Relaxed crystal structures

NaTmTe2 (R-3m), relaxed in r2SCAN+rVV10:
{"group": "R-3m", "cell": {"a": 4.349, "c": 22.221}, "sites": [["Na", "3a", 0, 0, 0], ["Tm", "3b", 0, 0, 0.5], ["Te", "6c", 0, 0, 0.2443]]}
